Relaxed crystal structures

Cs2CdBr4 (Pnma), relaxed in r2SCAN:
{"group": "Pnma", "cell": {"a": 10.349, "b": 7.936, "c": 14.246}, "sites": [["Cs", "4c", 0.019, 0.25, 0.1743], ["Cs", "4c", 0.3812, 0.25, 0.9236], ["Cd", "4c", 0.279, 0.25, 0.5748], ["Br", "4c", 0.0279, 0.25, 0.9123], ["Br", "4c", 0.1823, 0.25, 0.4049], ["Br", "8d", 0.1735, 0.5122, 0.6526]]}

Cs2TeO4 (Pnma), relaxed in r2SCAN:
{"group": "Pnma", "cell": {"a": 8.563, "b": 6.659, "c": 11.749}, "sites": [["Cs", "4c", 0.0051, 0.25, 0.2119], ["Cs", "4c", 0.331, 0.25, 0.9156], ["Te", "4c", 0.2786, 0.25, 0.5785], ["O", "4c", 0.1983, 0.25, 0.4344], ["O", "4c", 0.4911, 0.25, 0.5767], ["O", "8d", 0.2064, 0.0266, 0.6512]]}

Pb3O2Br2 (Pnma), relaxed in r2SCAN:
{"group": "Pnma", "cell": {"a": 12.382, "b": 5.928, "c": 9.997}, "sites": [["Pb", "4c", 0.0564, 0.25, 0.2154], ["Pb", "4c", 0.0784, 0.25, 0.5763], ["Pb", "4c", 0.2907, 0.25, 0.8662], ["O", "8d", 0.0767, 0.0042, 0.3901], ["Br", "4c", 0.3102, 0.25, 0.1958], ["Br", "4c", 0.3711, 0.25, 0.5805]]}

Pb3O2I2 (Pnma), relaxed in r2SCAN:
{"group": "Pnma", "cell": {"a": 18.134, "b": 5.974, "c": 7.723}, "sites": [["Pb", "4c", 0.0275, 0.25, 0.1463], ["Pb", "4c", 0.1052, 0.25, 0.7161], ["Pb", "4c", 0.3407, 0.25, 0.5235], ["O", "8d", 0.0738, 0.4997, 0.9199], ["I", "4c", 0.242, 0.25, 0.1784], ["I", "4c", 0.4359, 0.25, 0.9016]]}

RbBaTaS4 (Pnma), relaxed in r2SCAN:
{"group": "Pnma", "cell": {"a": 9.408, "b": 7.101, "c": 12.579}, "sites": [["Rb", "4c", 0.1354, 0.25, 0.0863], ["Ba", "4c", 0.482, 0.25, 0.8226], ["Ta", "4c", 0.2284, 0.25, 0.4207], ["S", "4c", 0.3064, 0.25, 0.5916], ["S", "4c", 0.4875, 0.25, 0.0831], ["S", "8d", 0.1875, 0.008, 0.8369]]}

Cs2HgBr4 (Pnma), relaxed in r2SCAN:
{"group": "Pnma", "cell": {"a": 10.369, "b": 7.936, "c": 14.216}, "sites": [["Cs", "4c", 0.0183, 0.25, 0.1713], ["Cs", "4c", 0.3867, 0.25, 0.9232], ["Hg", "4c", 0.2833, 0.25, 0.5753], ["Br", "4c", 0.033, 0.25, 0.9097], ["Br", "4c", 0.18, 0.25, 0.4035], ["Br", "8d", 0.1727, 0.5157, 0.6524]]}

Cs2CdI4 (Pnma), relaxed in r2SCAN:
{"group": "Pnma", "cell": {"a": 10.992, "b": 8.543, "c": 15.251}, "sites": [["Cs", "4c", 0.0208, 0.25, 0.1698], ["Cs", "4c", 0.3865, 0.25, 0.9276], ["Cd", "4c", 0.2781, 0.25, 0.5748], ["I", "4c", 0.0299, 0.25, 0.9113], ["I", "4c", 0.1836, 0.25, 0.4032], ["I", "8d", 0.1723, 0.5119, 0.6536]]}

SrAlH5 (Pnma), relaxed in r2SCAN:
{"group": "Pnma", "cell": {"a": 8.204, "b": 4.896, "c": 8.72}, "sites": [["Sr", "4c", -0.005, 0.25, 0.2227], ["Al", "4c", 0.2318, 0.25, 0.5863], ["H", "4c", -0.0426, 0.25, 0.9297], ["H", "4c", 0.2257, 0.25, 0.4005], ["H", "4c", 0.5208, 0.25, 0.8897], ["H", "8d", 0.2484, 0.5342, 0.679]]}
